Relaxed structures from a DFT study of the etch step (*Si)SiBr3 + HF(g) + H2O(g) → *SiH + H2O(g) + SiBr3F(g) (HF breaking the last Si-Si back bond, with H2O as the proton's relay) on Si(111), with one H on each top Si atom

They can include metastable forms and reference structures, such as a clean host or a free molecule. Learned potentials proposed many of the starting structures, and made any amorphous part.

A slab (3 Br, 17 H and 55 Si atoms), relaxed in r2SCAN+rVV10 with the first 27 atoms held:
75
Lattice="11.531 0 0 -5.7655 9.9861 0 0 0 25" pbc="T T F"
H 1.922 1.11 6
H 5.765 1.11 6
H 9.609 1.11 6
H 0 4.438 6
H 3.844 4.438 6
H 7.687 4.438 6
H -1.922 7.767 6
H 1.922 7.767 6
H 5.766 7.767 6
Si 1.922 1.11 7.496
Si 5.765 1.11 7.496
Si 9.609 1.11 7.496
Si 0 4.438 7.496
Si 3.844 4.438 7.496
Si 7.687 4.438 7.496
Si -1.922 7.767 7.496
Si 1.922 7.767 7.496
Si 5.766 7.767 7.496
Si 0 0 8.28
Si 3.844 0 8.28
Si 7.687 0 8.28
Si -1.922 3.329 8.28
Si 1.922 3.329 8.28
Si 5.766 3.329 8.28
Si -3.844 6.657 8.28
Si 0 6.657 8.28
Si 3.844 6.657 8.28
Si 3.844 0.011 10.624
Si 7.691 0.004 10.628
Si 11.526 0.003 10.628
Si 1.923 3.329 10.637
Si 5.765 3.331 10.636
Si 9.609 3.324 10.628
Si 0.008 6.653 10.623
Si 3.843 6.658 10.637
Si 7.679 6.654 10.624
Si 0.001 2.221 11.425
Si 3.845 2.227 11.44
Si 7.688 2.22 11.426
Si -1.922 5.55 11.385
Si 1.927 5.545 11.439
Si 5.76 5.545 11.441
Si -3.841 8.877 11.385
Si -0.001 8.876 11.384
Si 3.844 8.878 11.425
Si -1.922 5.558 13.719
Si -3.836 8.873 13.718
Si -0.007 8.875 13.718
Si 0.001 2.22 13.779
Si 3.845 2.21 13.809
Si 7.689 2.222 13.78
Si 1.913 5.555 13.806
Si 5.776 5.556 13.808
Si 3.842 8.878 13.781
Si 1.915 1.083 14.527
Si 5.776 1.083 14.528
Si 9.611 1.111 14.542
Si -0.028 4.445 14.526
Si 7.717 4.447 14.53
Si -1.92 7.769 14.499
Si 1.9 7.789 14.526
Si 5.786 7.79 14.527
Si 3.845 4.441 14.575
H 1.901 0.985 16.014
H 5.789 0.989 16.015
H 9.612 1.113 16.038
H -0.116 4.485 16.013
H 7.804 4.483 16.017
H -1.917 7.77 15.995
H 1.821 7.842 16.013
H 5.862 7.848 16.013
Si 3.841 4.439 16.936
Br 2.065 3.409 17.782
Br 5.618 3.417 17.787
Br 3.838 6.492 17.783

A slab (3 Br, 17 H and 55 Si atoms), relaxed in r2SCAN+rVV10 with the first 27 atoms held:
75
Lattice="11.531 0 0 -5.7655 9.9861 0 0 0 25" pbc="T T F"
H 1.922 1.11 6
H 5.765 1.11 6
H 9.609 1.11 6
H 0 4.438 6
H 3.844 4.438 6
H 7.687 4.438 6
H -1.922 7.767 6
H 1.922 7.767 6
H 5.766 7.767 6
Si 1.922 1.11 7.496
Si 5.765 1.11 7.496
Si 9.609 1.11 7.496
Si 0 4.438 7.496
Si 3.844 4.438 7.496
Si 7.687 4.438 7.496
Si -1.922 7.767 7.496
Si 1.922 7.767 7.496
Si 5.766 7.767 7.496
Si 0 0 8.28
Si 3.844 0 8.28
Si 7.687 0 8.28
Si -1.922 3.329 8.28
Si 1.922 3.329 8.28
Si 5.766 3.329 8.28
Si -3.844 6.657 8.28
Si 0 6.657 8.28
Si 3.844 6.657 8.28
Si 0 0 10.622
Si 3.844 0.01 10.63
Si 7.686 0.001 10.622
Si -1.922 3.33 10.622
Si 1.927 3.332 10.637
Si 5.761 3.333 10.636
Si 0.007 6.653 10.629
Si 3.843 6.653 10.636
Si 7.68 6.655 10.63
Si 0 2.22 11.4
Si 3.845 2.227 11.449
Si 7.688 2.22 11.402
Si 1.927 5.546 11.448
Si 5.761 5.545 11.449
Si -1.922 5.55 11.401
Si -3.841 8.877 11.401
Si -0.002 8.875 11.399
Si 3.844 8.879 11.401
Si -0.004 2.217 13.742
Si 7.694 2.218 13.743
Si -1.921 5.553 13.743
Si -3.84 8.876 13.743
Si -0.002 8.876 13.741
Si 3.842 8.884 13.744
Si 3.846 2.213 13.822
Si 1.916 5.553 13.819
Si 5.773 5.555 13.821
Si 1.901 1.098 14.526
Si 5.791 1.096 14.526
Si 9.611 1.111 14.515
Si -0.023 4.425 14.525
Si 7.712 4.427 14.528
Si -1.92 7.769 14.517
Si 1.92 7.794 14.525
Si 5.766 7.796 14.526
Si 3.845 4.44 14.6
H 1.83 1.056 16.015
H 5.862 1.052 16.014
H 9.612 1.114 16.011
H -0.094 4.388 16.014
H 7.783 4.386 16.017
H -1.917 7.769 16.013
H 1.914 7.872 16.013
H 5.768 7.877 16.014
Si 3.842 4.44 16.984
Br 3.847 2.393 17.845
Br 2.069 5.462 17.845
Br 5.613 5.466 17.845

A slab (3 Br, 17 H and 55 Si atoms), relaxed in r2SCAN+rVV10 with the first 27 atoms held:
75
Lattice="11.531 0 0 -5.7655 9.9861 0 0 0 27.5" pbc="T T F"
H 1.922 1.11 6
H 5.765 1.11 6
H 9.609 1.11 6
H 0 4.438 6
H 3.844 4.438 6
H 7.687 4.438 6
H -1.922 7.767 6
H 1.922 7.767 6
H 5.766 7.767 6
Si 1.922 1.11 7.496
Si 5.765 1.11 7.496
Si 9.609 1.11 7.496
Si 0 4.438 7.496
Si 3.844 4.438 7.496
Si 7.687 4.438 7.496
Si -1.922 7.767 7.496
Si 1.922 7.767 7.496
Si 5.766 7.767 7.496
Si 0 0 8.28
Si 3.844 0 8.28
Si 7.687 0 8.28
Si -1.922 3.329 8.28
Si 1.922 3.329 8.28
Si 5.766 3.329 8.28
Si -3.844 6.657 8.28
Si 0 6.657 8.28
Si 3.844 6.657 8.28
Si 3.843 0.01 10.622
Si 7.692 0.002 10.628
Si 11.527 0.001 10.627
Si 1.924 3.328 10.638
Si 5.765 3.329 10.637
Si 9.611 3.323 10.627
Si 0.009 6.652 10.622
Si 3.845 6.656 10.638
Si 7.68 6.652 10.623
Si 0.002 2.22 11.424
Si 3.844 2.224 11.44
Si 7.688 2.219 11.426
Si -1.92 5.549 11.382
Si 1.929 5.544 11.44
Si 5.762 5.544 11.44
Si -3.841 8.874 11.382
Si -0.001 8.875 11.38
Si 3.845 8.876 11.426
Si -1.92 5.556 13.715
Si -3.835 8.871 13.715
Si -0.005 8.872 13.713
Si 0.003 2.218 13.78
Si 3.845 2.206 13.81
Si 7.69 2.218 13.78
Si 1.914 5.553 13.808
Si 5.778 5.553 13.808
Si 3.845 8.875 13.782
Si 1.915 1.079 14.527
Si 5.777 1.078 14.525
Si 9.612 1.108 14.54
Si -0.028 4.444 14.525
Si 7.719 4.445 14.525
Si -1.919 7.767 14.492
Si 1.902 7.788 14.525
Si 5.79 7.788 14.527
Si 3.845 4.437 14.572
H 1.905 0.977 16.013
H 5.791 0.977 16.012
H 9.612 1.109 16.036
H -0.119 4.486 16.012
H 7.812 4.483 16.012
H -1.917 7.767 15.987
H 1.819 7.844 16.012
H 5.871 7.849 16.013
Si 3.844 4.436 16.931
Br 2.065 3.406 17.771
Br 5.627 3.411 17.77
Br 3.84 6.492 17.771

A slab (3 Br, 1 F, 20 H, 1 O and 55 Si atoms), relaxed in r2SCAN+rVV10 with the first 27 atoms held:
80
Lattice="11.531 0 0 -5.7655 9.9861 0 0 0 27.5" pbc="T T F"
H 1.922 1.11 6
H 5.765 1.11 6
H 9.609 1.11 6
H 0 4.438 6
H 3.844 4.438 6
H 7.687 4.438 6
H -1.922 7.767 6
H 1.922 7.767 6
H 5.766 7.767 6
Si 1.922 1.11 7.496
Si 5.765 1.11 7.496
Si 9.609 1.11 7.496
Si 0 4.438 7.496
Si 3.844 4.438 7.496
Si 7.687 4.438 7.496
Si -1.922 7.767 7.496
Si 1.922 7.767 7.496
Si 5.766 7.767 7.496
Si 0 0 8.28
Si 3.844 0 8.28
Si 7.687 0 8.28
Si -1.922 3.329 8.28
Si 1.922 3.329 8.28
Si 5.766 3.329 8.28
Si -3.844 6.657 8.28
Si 0 6.657 8.28
Si 3.844 6.657 8.28
Si -0.002 0.003 10.62
Si 3.846 0.008 10.624
Si 7.691 0.001 10.628
Si -1.92 3.327 10.628
Si 1.922 3.333 10.638
Si 5.765 3.33 10.638
Si 0.008 6.65 10.627
Si 7.681 6.649 10.624
Si 3.841 6.652 10.639
Si 0.002 2.216 11.417
Si 3.843 2.224 11.436
Si 7.689 2.22 11.421
Si 5.76 5.544 11.442
Si -1.921 5.551 11.396
Si -3.842 8.874 11.372
Si -0.001 8.872 11.39
Si 3.849 8.876 11.41
Si 1.925 5.545 11.457
Si -1.918 5.555 13.735
Si -3.836 8.869 13.699
Si -0.006 8.859 13.728
Si 0.001 2.221 13.766
Si 3.835 2.21 13.804
Si 7.699 2.223 13.775
Si 1.904 5.552 13.833
Si 5.774 5.551 13.811
Si 3.85 8.877 13.756
Si 1.909 1.073 14.514
Si 5.777 1.083 14.491
Si 9.617 1.103 14.529
Si -0.033 4.431 14.548
Si 7.716 4.445 14.533
Si -1.933 7.769 14.504
Si 1.922 7.795 14.529
Si 5.788 7.791 14.516
Si 3.843 4.437 14.582
H 1.9 0.971 16.002
H 5.789 1.021 15.987
H 9.615 1.096 16.025
H -0.135 4.399 16.027
H 7.798 4.473 16.02
H -1.98 7.805 15.994
H 1.914 7.908 16.011
H 5.862 7.861 16.003
Si 3.83 4.425 16.94
F 0.052 6.577 17.23
H 0.191 9.646 17.198
H 0.104 7.485 17.515
Br 2.054 3.398 17.777
Br 5.607 3.374 17.787
Br 3.853 6.472 17.787
O 0.191 9.037 17.949
H -0.519 9.343 18.521

A slab (3 Br, 1 F, 20 H, 1 O and 55 Si atoms), relaxed in r2SCAN+rVV10 with the first 27 atoms held:
80
Lattice="11.531 0 0 -5.7655 9.9861 0 0 0 27.5" pbc="T T F"
H 1.922 1.11 6
H 5.765 1.11 6
H 9.609 1.11 6
H 0 4.438 6
H 3.844 4.438 6
H 7.687 4.438 6
H -1.922 7.767 6
H 1.922 7.767 6
H 5.766 7.767 6
Si 1.922 1.11 7.496
Si 5.765 1.11 7.496
Si 9.609 1.11 7.496
Si 0 4.438 7.496
Si 3.844 4.438 7.496
Si 7.687 4.438 7.496
Si -1.922 7.767 7.496
Si 1.922 7.767 7.496
Si 5.766 7.767 7.496
Si 0 0 8.28
Si 3.844 0 8.28
Si 7.687 0 8.28
Si -1.922 3.329 8.28
Si 1.922 3.329 8.28
Si 5.766 3.329 8.28
Si -3.844 6.657 8.28
Si 0 6.657 8.28
Si 3.844 6.657 8.28
Si 0.003 0 10.621
Si 3.842 0.009 10.628
Si 7.687 0.005 10.624
Si 1.926 3.33 10.635
Si 5.765 3.328 10.64
Si 9.604 3.326 10.625
Si 0.008 6.65 10.627
Si 3.846 6.65 10.635
Si 7.681 6.652 10.629
Si -0.001 2.219 11.4
Si 3.844 2.225 11.446
Si 7.688 2.218 11.43
Si -1.92 5.549 11.395
Si 1.929 5.542 11.445
Si 5.763 5.544 11.447
Si -3.84 8.873 11.398
Si -0.002 8.873 11.386
Si 3.844 8.876 11.392
Si -0.005 2.215 13.742
Si -1.923 5.549 13.735
Si -3.839 8.875 13.74
Si -0.013 8.877 13.723
Si 3.852 8.887 13.732
Si 3.841 2.212 13.817
Si 7.692 2.217 13.786
Si 1.917 5.54 13.818
Si 5.781 5.549 13.817
Si 1.899 1.095 14.523
Si 5.777 1.088 14.528
Si 9.618 1.104 14.526
Si -0.026 4.423 14.526
Si 7.717 4.434 14.545
Si -1.92 7.762 14.509
Si 1.921 7.793 14.481
Si 5.767 7.791 14.519
Si 3.853 4.439 14.601
H 1.829 1.049 16.012
H 5.786 0.998 16.013
H 9.657 1.07 16.017
H -0.094 4.387 16.014
H 7.8 4.448 16.028
H -1.909 7.767 16.005
H 1.917 7.859 15.979
H 5.763 7.879 16.008
Si 3.868 4.446 16.985
H 1.664 9.196 17.224
F 7.62 2.293 17.405
H 7.546 1.372 17.637
Br 3.831 2.406 17.849
Br 2.097 5.508 17.833
Br 5.641 5.46 17.841
O 1.661 9.78 17.994
H 2.352 9.437 18.57

A slab (3 Br, 1 F, 20 H, 1 O and 55 Si atoms), relaxed in r2SCAN+rVV10 with the first 27 atoms held:
80
Lattice="11.531 0 0 -5.7655 9.9861 0 0 0 27.5" pbc="T T F"
H 1.922 1.11 6
H 5.765 1.11 6
H 9.609 1.11 6
H 0 4.438 6
H 3.844 4.438 6
H 7.687 4.438 6
H -1.922 7.767 6
H 1.922 7.767 6
H 5.766 7.767 6
Si 1.922 1.11 7.496
Si 5.765 1.11 7.496
Si 9.609 1.11 7.496
Si 0 4.438 7.496
Si 3.844 4.438 7.496
Si 7.687 4.438 7.496
Si -1.922 7.767 7.496
Si 1.922 7.767 7.496
Si 5.766 7.767 7.496
Si 0 0 8.28
Si 3.844 0 8.28
Si 7.687 0 8.28
Si -1.922 3.329 8.28
Si 1.922 3.329 8.28
Si 5.766 3.329 8.28
Si -3.844 6.657 8.28
Si 0 6.657 8.28
Si 3.844 6.657 8.28
Si -0.001 0.007 10.623
Si 3.847 0.015 10.629
Si -1.916 3.324 10.623
Si 1.927 3.332 10.647
Si 5.757 3.332 10.64
Si 3.841 6.648 10.641
Si 7.67 6.647 10.615
Si 0.016 6.652 10.629
Si 1.919 9.984 10.619
Si 0.005 2.221 11.433
Si 7.689 2.217 11.395
Si -1.926 5.554 11.36
Si -3.839 8.868 11.361
Si -0.002 8.874 11.397
Si 3.843 8.877 11.395
Si 3.844 2.228 11.471
Si 1.93 5.542 11.474
Si 5.759 5.543 11.458
Si 7.688 2.22 13.737
Si -1.923 5.558 13.681
Si -3.834 8.867 13.684
Si -0.004 8.873 13.738
Si 3.844 8.875 13.736
Si 0.015 2.228 13.795
Si 5.771 5.549 13.835
Si 3.849 2.221 13.855
Si 1.923 5.548 13.86
Si 1.923 1.054 14.529
Si 5.794 1.091 14.53
Si 9.608 1.107 14.49
Si 7.731 4.431 14.501
Si -0.051 4.463 14.538
Si -1.929 7.759 14.483
Si 1.92 7.798 14.53
Si 5.781 7.804 14.501
Si 3.858 4.445 14.669
H 1.906 0.811 15.999
H 5.875 1.039 16.019
H 9.568 1.083 15.998
H 7.861 4.377 15.984
H -0.282 4.562 16.005
H -1.952 7.745 15.979
H 1.914 7.9 16.018
H 5.797 7.94 15.986
F 1.706 3.224 16.4
H 1.054 2.804 17.002
Si 3.988 4.52 17.068
H -0.684 1.775 17.233
Br 5.853 5.561 17.738
O 0.008 2.12 17.815
Br 4.171 2.527 18.062
Br 2.383 5.705 18.054
H 0.373 1.354 18.27

A slab (3 Br, 1 F, 20 H, 1 O and 55 Si atoms), relaxed in r2SCAN+rVV10 with the first 27 atoms held:
80
Lattice="11.531 0 0 -5.7655 9.9861 0 0 0 27.5" pbc="T T F"
H 1.922 1.11 6
H 5.765 1.11 6
H 9.609 1.11 6
H 0 4.438 6
H 3.844 4.438 6
H 7.687 4.438 6
H -1.922 7.767 6
H 1.922 7.767 6
H 5.766 7.767 6
Si 1.922 1.11 7.496
Si 5.765 1.11 7.496
Si 9.609 1.11 7.496
Si 0 4.438 7.496
Si 3.844 4.438 7.496
Si 7.687 4.438 7.496
Si -1.922 7.767 7.496
Si 1.922 7.767 7.496
Si 5.766 7.767 7.496
Si 0 0 8.28
Si 3.844 0 8.28
Si 7.687 0 8.28
Si -1.922 3.329 8.28
Si 1.922 3.329 8.28
Si 5.766 3.329 8.28
Si -3.844 6.657 8.28
Si 0 6.657 8.28
Si 3.844 6.657 8.28
Si 3.842 0.01 10.623
Si 7.693 0.006 10.63
Si 11.528 0.003 10.629
Si 1.921 3.327 10.637
Si 5.768 3.327 10.639
Si 9.61 3.322 10.63
Si 0.007 6.653 10.622
Si 3.846 6.659 10.632
Si 7.68 6.652 10.623
Si 0.001 2.218 11.433
Si 3.845 2.225 11.439
Si 7.689 2.22 11.439
Si -1.921 5.549 11.384
Si 1.931 5.546 11.425
Si 5.76 5.544 11.434
Si -3.841 8.873 11.385
Si -0.002 8.877 11.379
Si 3.845 8.875 11.424
Si -1.922 5.55 13.718
Si -3.838 8.869 13.72
Si -0.006 8.878 13.712
Si -0.003 2.213 13.792
Si 3.844 2.206 13.807
Si 7.695 2.221 13.8
Si 1.915 5.558 13.786
Si 5.778 5.552 13.798
Si 3.846 8.882 13.778
Si 1.916 1.078 14.528
Si 5.776 1.084 14.531
Si -0.017 4.447 14.509
Si 7.714 4.45 14.538
Si -1.917 7.764 14.485
Si 1.902 7.79 14.512
Si 5.783 7.783 14.526
Si 9.611 1.104 14.567
Si 3.842 4.441 14.561
H 1.913 0.974 16.014
H 5.774 0.98 16.017
H -0.06 4.513 15.992
H 7.781 4.525 16.02
H -1.908 7.763 15.985
H 1.811 7.84 15.999
H 5.865 7.828 16.014
H 9.616 1.069 16.057
Si 3.845 4.443 16.92
F 9.578 3.302 17.465
Br 2.068 3.384 17.773
Br 5.633 3.451 17.763
H -1.548 4.083 17.836
Br 3.775 6.493 17.78
H -1.012 6.183 17.921
H 0.156 5.257 18.288
O -0.792 5.388 18.418

A molecule (3 Br, 1 F and 1 Si atoms), relaxed in r2SCAN+rVV10:
5
pbc="F F F"
Si -0.057 -0.014 -0.066
Br 0.867 1.939 -0.374
Br -1.168 -0.063 1.812
Br 1.437 -1.603 -0.131
F -1.079 -0.259 -1.241
